Relaxed structures from a DFT study of the reaction O-AlMe2* + O3 → O-AlMe(CH2-OOOH)* (oxidant's insertion; following O-H* + AlMe3 → O-AlMe2* + CH4; the grafted Al is bonded to one O and one OH of the surface) on hydroxylated α-Al2O3(0001), with 15.3 bridging OH per nm²

They can include metastable forms and reference structures, such as a clean host or a free molecule. Learned potentials proposed many of the starting structures, and made any amorphous part.

A slab (Al50C2H26O87), relaxed in r2SCAN+rVV10 with the first 35 atoms held:
165
Lattice="12.5758 0 0 -6.2879 10.891 0 0 0 25" pbc="T T F"
Al 0.001 0 6
Al 8.085 1.556 6
Al 3.594 3.112 6
Al -0.897 4.668 6
Al 7.187 6.224 6
Al 2.696 7.78 6
Al -1.796 9.335 6
O 11.002 0.59 6.137
O 1.299 1.069 6.137
O 3.871 1.453 6.137
O 6.511 2.146 6.137
O 9.383 2.625 6.137
O -0.621 3.009 6.137
O 2.019 3.702 6.137
O 4.892 4.181 6.137
O 7.464 4.565 6.137
O -2.472 5.258 6.137
O 0.401 5.737 6.137
O 2.972 6.121 6.137
O 5.612 6.814 6.137
O -4.091 7.293 6.137
O -1.519 7.677 6.137
O 1.121 8.369 6.137
O 3.994 8.848 6.137
O 6.565 9.233 6.137
O -3.37 9.925 6.137
O -0.498 10.404 6.137
O 2.074 10.788 6.137
Al 5.39 1.038 7.002
Al 0.899 2.594 7.002
Al 8.984 4.149 7.002
Al 4.492 5.705 7.002
Al 0.001 7.261 7.002
Al -4.49 8.817 7.002
Al 3.594 10.373 7.002
Al 2.694 0.519 7.283
Al 10.78 2.074 7.281
Al 6.289 3.631 7.281
Al 1.798 5.187 7.281
Al -2.695 6.742 7.28
Al 5.391 8.299 7.28
Al 0.899 9.854 7.28
O 4.275 0.067 8.283
O 6.788 0.557 8.28
O 9.596 0.931 8.28
O -0.214 1.621 8.278
O 2.298 2.119 8.285
O 5.106 2.49 8.285
O 7.867 3.175 8.281
O 10.379 3.67 8.274
O 0.618 4.045 8.281
O 3.38 4.73 8.282
O 5.89 5.223 8.28
O 8.698 5.599 8.277
O -1.116 6.29 8.275
O 1.4 6.785 8.277
O 4.21 7.155 8.274
O 6.971 7.845 8.279
O -3.092 8.339 8.277
O -0.284 8.713 8.28
O 2.477 9.401 8.278
O 4.992 9.894 8.277
O -4.774 10.269 8.279
Al -0.902 4.666 9.144
Al 2.7 7.781 9.143
Al 0.001 0 9.153
Al 8.085 1.552 9.152
Al 3.596 3.111 9.158
Al 7.19 6.222 9.151
Al -1.798 9.333 9.152
Al 5.386 1.035 9.614
Al 0.897 2.597 9.618
Al 8.978 4.146 9.612
Al 4.497 5.703 9.607
Al -0.006 7.266 9.607
Al -4.494 8.816 9.613
Al 3.592 10.37 9.613
O -0.632 3.228 10.448
O 0.202 5.635 10.446
O 2.977 6.327 10.449
O 8.361 0.108 10.474
O 11.186 0.477 10.464
O 1.115 0.967 10.469
O 3.865 1.677 10.47
O 6.695 2.027 10.468
O 9.194 2.513 10.465
O 2.211 3.605 10.492
O 4.695 4.08 10.492
O 7.46 4.784 10.462
O -2.292 5.142 10.462
O 5.8 6.701 10.46
O 8.302 7.185 10.464
O -1.521 7.9 10.463
O 1.305 8.254 10.472
O 3.8 8.738 10.459
O 6.564 9.459 10.46
O -3.186 9.811 10.468
O -0.683 10.296 10.469
Al 2.695 0.51 11.396
Al 10.781 2.069 11.39
Al 6.295 3.621 11.387
Al 1.762 5.215 11.369
Al -2.689 6.735 11.392
Al 5.394 8.302 11.382
Al 0.896 9.844 11.39
Al 12.555 0.022 11.727
Al 8.067 1.57 11.726
Al 3.564 3.116 11.737
Al -0.922 4.675 11.711
Al 7.167 6.247 11.72
Al 2.671 7.746 11.707
Al -1.817 9.346 11.722
O 0.63 4.192 12.522
O 4.24 7.345 12.549
O 6.944 0.431 12.609
H 4.821 0.595 12.646
O 9.604 1.095 12.572
O -0.425 1.543 12.622
O 2.446 1.997 12.623
O 5.116 2.647 12.566
O 7.658 3.092 12.626
O -2.048 3.552 12.603
O 6.03 5.108 12.595
H 4.087 5.161 12.637
O 8.704 5.763 12.566
O -1.312 6.196 12.617
O 1.667 6.59 12.642
O 6.765 7.766 12.619
O -2.938 8.215 12.61
O -0.27 8.873 12.579
O 5.128 9.788 12.596
O -4.769 10.433 12.567
O -2.217 10.868 12.627
H 0.319 2.169 12.652
H 8.412 3.707 12.656
O 3.247 4.66 12.745
H -0.551 6.799 12.667
H 7.517 8.38 12.655
O 2.292 9.287 12.657
H 3.061 9.891 12.663
H -1.675 3.293 13.45
H 6.395 4.837 13.441
H -2.562 7.938 13.449
H 7.302 0.188 13.466
H 9.777 1.356 13.476
H 2.812 1.717 13.465
H 5.303 2.852 13.482
H 0.706 4.427 13.457
H 8.872 6.002 13.477
H 4.415 7.62 13.452
H -0.168 9.153 13.49
H 5.453 9.523 13.46
H -4.606 10.658 13.482
Al 2.4 5.929 14.137
H 2.183 8.462 14.096
H 5.091 6.072 14.757
O 2.176 7.844 14.89
H 0.041 5.181 15.142
C 1.105 4.972 15.308
C 4.12 5.978 15.256
H 1.223 3.883 15.367
O 3.609 8.189 15.465
H 4.147 5.107 15.919
O 3.976 7.085 16.178
H 1.322 5.348 16.314

A slab (Al50C2H26O87), relaxed in r2SCAN+rVV10 with the first 35 atoms held:
165
Lattice="12.5758 0 0 -6.2879 10.891 0 0 0 25" pbc="T T F"
Al 0.001 0 6
Al 8.085 1.556 6
Al 3.594 3.112 6
Al -0.897 4.668 6
Al 7.187 6.224 6
Al 2.696 7.78 6
Al -1.796 9.335 6
O 11.002 0.59 6.137
O 1.299 1.069 6.137
O 3.871 1.453 6.137
O 6.511 2.146 6.137
O 9.383 2.625 6.137
O -0.621 3.009 6.137
O 2.019 3.702 6.137
O 4.892 4.181 6.137
O 7.464 4.565 6.137
O -2.472 5.258 6.137
O 0.401 5.737 6.137
O 2.972 6.121 6.137
O 5.612 6.814 6.137
O -4.091 7.293 6.137
O -1.519 7.677 6.137
O 1.121 8.369 6.137
O 3.994 8.848 6.137
O 6.565 9.233 6.137
O -3.37 9.925 6.137
O -0.498 10.404 6.137
O 2.074 10.788 6.137
Al 5.39 1.038 7.002
Al 0.899 2.594 7.002
Al 8.984 4.149 7.002
Al 4.492 5.705 7.002
Al 0.001 7.261 7.002
Al -4.49 8.817 7.002
Al 3.594 10.373 7.002
Al 2.695 0.519 7.284
Al 10.779 2.073 7.281
Al 6.29 3.63 7.282
Al 1.798 5.188 7.279
Al -2.696 6.743 7.279
Al 5.391 8.299 7.28
Al 0.9 9.855 7.28
O 4.276 0.068 8.285
O 6.789 0.557 8.28
O 9.597 0.93 8.281
O -0.213 1.621 8.279
O 2.298 2.121 8.29
O 5.108 2.489 8.286
O 7.867 3.174 8.282
O 10.378 3.668 8.272
O 0.619 4.046 8.284
O 3.379 4.727 8.281
O 5.89 5.221 8.279
O 8.697 5.598 8.277
O -1.119 6.29 8.273
O 1.397 6.785 8.277
O 4.209 7.154 8.273
O 6.974 7.846 8.276
O -3.091 8.34 8.277
O -0.285 8.713 8.281
O 2.475 9.4 8.276
O 4.993 9.894 8.276
O -4.772 10.271 8.279
Al -0.909 4.665 9.137
Al 2.7 7.782 9.147
Al 8.086 1.55 9.155
Al 3.603 3.112 9.157
Al 7.189 6.224 9.151
Al -1.798 9.336 9.155
Al -6.286 10.89 9.153
Al 5.391 1.033 9.618
Al 0.897 2.595 9.616
Al 8.971 4.144 9.614
Al 4.502 5.705 9.607
Al -0.011 7.275 9.602
Al -4.49 8.816 9.612
Al 3.592 10.369 9.613
O -0.633 3.229 10.445
O 0.188 5.637 10.438
O 2.966 6.32 10.435
O 5.812 6.706 10.441
O 8.363 0.106 10.475
O 11.19 0.475 10.465
O 1.119 0.972 10.474
O 3.867 1.678 10.473
O 6.695 2.026 10.473
O 9.196 2.511 10.463
O 2.215 3.61 10.503
O 4.693 4.08 10.495
O 7.457 4.782 10.467
O -2.296 5.14 10.463
O 8.305 7.185 10.463
O -1.523 7.899 10.463
O 1.306 8.245 10.478
O 3.798 8.737 10.452
O 6.57 9.462 10.458
O -3.183 9.813 10.47
O -0.678 10.293 10.473
Al 1.741 5.226 11.307
Al 2.698 0.511 11.397
Al 10.78 2.065 11.386
Al 6.299 3.62 11.407
Al -2.694 6.736 11.392
Al 5.398 8.305 11.375
Al 0.909 9.836 11.402
Al 12.557 0.02 11.73
Al 8.067 1.568 11.73
Al 3.581 3.11 11.74
Al -0.933 4.673 11.705
Al 7.162 6.242 11.722
Al 2.676 7.745 11.724
Al -1.81 9.349 11.726
O 0.637 4.188 12.504
O 4.263 7.346 12.479
O 6.951 0.421 12.612
O 9.609 1.093 12.567
O -0.42 1.545 12.624
O 2.455 2.005 12.635
H 0.332 2.16 12.636
O 5.121 2.65 12.585
O 7.661 3.089 12.624
O -2.043 3.549 12.605
O 6.006 5.123 12.579
O 8.703 5.762 12.563
O -1.31 6.192 12.619
O 1.669 6.557 12.641
O 6.776 7.768 12.617
O -2.935 8.217 12.611
H 7.535 8.373 12.645
O -0.266 8.858 12.575
O 5.137 9.787 12.598
O -4.762 10.439 12.569
O -2.213 10.871 12.63
H 4.825 0.599 12.659
H 8.403 3.715 12.668
H 4.192 5.123 12.652
H -0.557 6.806 12.655
O 2.293 9.267 12.679
H 3.064 9.866 12.667
O 3.329 4.654 12.804
H -1.674 3.271 13.446
H 4.418 7.307 13.432
H -2.558 7.936 13.447
H 5.478 9.459 13.434
H 7.314 0.176 13.466
H 9.784 1.335 13.476
H 2.852 1.713 13.46
H 5.28 2.909 13.496
H 0.671 4.329 13.457
H 6.198 4.892 13.497
H 8.853 5.993 13.48
H -0.122 9.112 13.486
H -4.601 10.672 13.482
Al 2.385 5.738 14.024
H 2.567 8.256 14.416
O 3.642 6.693 14.911
O 5.432 4.375 15.227
O 2.498 7.615 15.161
H 1.512 3.607 15.282
C 1.352 4.689 15.334
H 0.269 4.859 15.332
C 5.217 5.192 16.095
H 5.802 6.123 16.174
H 1.69 5.01 16.324
H 4.451 5.024 16.87

A slab (Al50C2H26O87), relaxed in r2SCAN+rVV10 with the first 35 atoms held:
165
Lattice="12.5758 0 0 -6.2879 10.891 0 0 0 25" pbc="T T F"
Al 0.001 0 6
Al 8.085 1.556 6
Al 3.594 3.112 6
Al -0.897 4.668 6
Al 7.187 6.224 6
Al 2.696 7.78 6
Al -1.796 9.335 6
O 11.002 0.59 6.137
O 1.299 1.069 6.137
O 3.871 1.453 6.137
O 6.511 2.146 6.137
O 9.383 2.625 6.137
O -0.621 3.009 6.137
O 2.019 3.702 6.137
O 4.892 4.181 6.137
O 7.464 4.565 6.137
O -2.472 5.258 6.137
O 0.401 5.737 6.137
O 2.972 6.121 6.137
O 5.612 6.814 6.137
O -4.091 7.293 6.137
O -1.519 7.677 6.137
O 1.121 8.369 6.137
O 3.994 8.848 6.137
O 6.565 9.233 6.137
O -3.37 9.925 6.137
O -0.498 10.404 6.137
O 2.074 10.788 6.137
Al 5.39 1.038 7.002
Al 0.899 2.594 7.002
Al 8.984 4.149 7.002
Al 4.492 5.705 7.002
Al 0.001 7.261 7.002
Al -4.49 8.817 7.002
Al 3.594 10.373 7.002
Al 2.694 0.519 7.283
Al 10.78 2.074 7.281
Al 6.289 3.63 7.281
Al 1.798 5.187 7.281
Al -2.695 6.742 7.279
Al 5.391 8.299 7.28
Al 0.899 9.855 7.279
O 4.275 0.068 8.283
O 6.788 0.558 8.28
O 9.596 0.931 8.281
O -0.214 1.621 8.279
O 2.298 2.119 8.287
O 5.106 2.491 8.286
O 7.867 3.175 8.281
O 10.379 3.669 8.274
O 0.619 4.045 8.281
O 3.38 4.729 8.282
O 5.89 5.222 8.281
O 8.698 5.599 8.276
O -1.117 6.29 8.275
O 1.4 6.785 8.276
O 4.21 7.155 8.274
O 6.971 7.844 8.279
O -3.092 8.339 8.276
O -0.284 8.713 8.28
O 2.476 9.401 8.276
O 4.992 9.894 8.276
O -4.774 10.269 8.279
Al -0.902 4.666 9.144
Al 2.7 7.782 9.141
Al 0.001 0 9.154
Al 8.085 1.552 9.153
Al 3.595 3.112 9.16
Al 7.191 6.222 9.151
Al -1.799 9.333 9.151
Al 5.385 1.036 9.614
Al 0.897 2.597 9.618
Al 8.979 4.145 9.612
Al 4.498 5.703 9.606
Al -0.006 7.267 9.607
Al -4.494 8.816 9.613
Al 3.592 10.371 9.611
O -0.632 3.228 10.448
O 0.201 5.635 10.445
O 2.976 6.325 10.447
O 8.36 0.108 10.474
O 11.187 0.476 10.464
O 1.115 0.967 10.471
O 3.865 1.679 10.471
O 6.695 2.028 10.469
O 9.194 2.512 10.466
O 2.212 3.606 10.494
O 4.695 4.083 10.497
O 7.461 4.783 10.463
O -2.292 5.142 10.463
O 5.802 6.699 10.459
O 8.304 7.184 10.462
O -1.52 7.9 10.462
O 1.306 8.254 10.473
O 3.799 8.739 10.454
O 6.563 9.459 10.46
O -3.185 9.811 10.467
O -0.683 10.297 10.469
Al 2.695 0.511 11.397
Al 10.782 2.067 11.39
Al 6.296 3.622 11.387
Al 1.758 5.216 11.366
Al -2.688 6.735 11.392
Al 5.393 8.3 11.383
Al 0.896 9.845 11.387
Al 12.554 0.019 11.73
Al 8.068 1.569 11.727
Al 3.565 3.12 11.741
Al -0.924 4.674 11.711
Al 7.168 6.248 11.719
Al 2.678 7.741 11.701
Al -1.816 9.346 11.721
O 0.63 4.191 12.518
O 4.242 7.351 12.541
O 6.945 0.43 12.609
H 4.82 0.597 12.646
O 9.605 1.09 12.569
O -0.425 1.542 12.622
O 2.446 1.999 12.624
H 0.321 2.166 12.65
O 5.117 2.649 12.568
O 7.661 3.091 12.628
O -2.049 3.55 12.602
O 6.04 5.107 12.606
O 8.705 5.764 12.567
O -1.311 6.195 12.618
O 1.664 6.591 12.639
O 6.768 7.768 12.613
O -2.936 8.216 12.61
H 7.519 8.383 12.65
O -0.268 8.875 12.58
O 5.128 9.786 12.601
O -4.766 10.431 12.564
O -2.216 10.869 12.627
H 8.418 3.702 12.655
H 4.084 5.168 12.652
H -0.55 6.797 12.667
O 2.297 9.287 12.655
H 3.07 9.886 12.666
O 3.248 4.661 12.763
H -1.682 3.289 13.45
H 6.44 4.818 13.431
H 4.405 7.66 13.443
H -2.561 7.939 13.449
H 7.298 0.194 13.469
H 9.792 1.319 13.479
H 2.807 1.716 13.467
H 5.302 2.858 13.483
H 0.708 4.407 13.456
H 8.87 6.01 13.477
H -0.179 9.16 13.491
H 5.442 9.507 13.465
H -4.601 10.637 13.484
H 2.096 8.527 14.032
Al 2.382 5.923 14.136
H 4.97 5.975 14.67
O 1.991 7.896 14.824
H 0.056 5.109 15.144
C 4.076 6.295 15.212
C 1.125 4.927 15.312
O 4.282 7.719 15.314
H 1.269 3.842 15.37
O 3.016 8.326 15.737
H 4.095 5.869 16.223
H 1.328 5.307 16.319
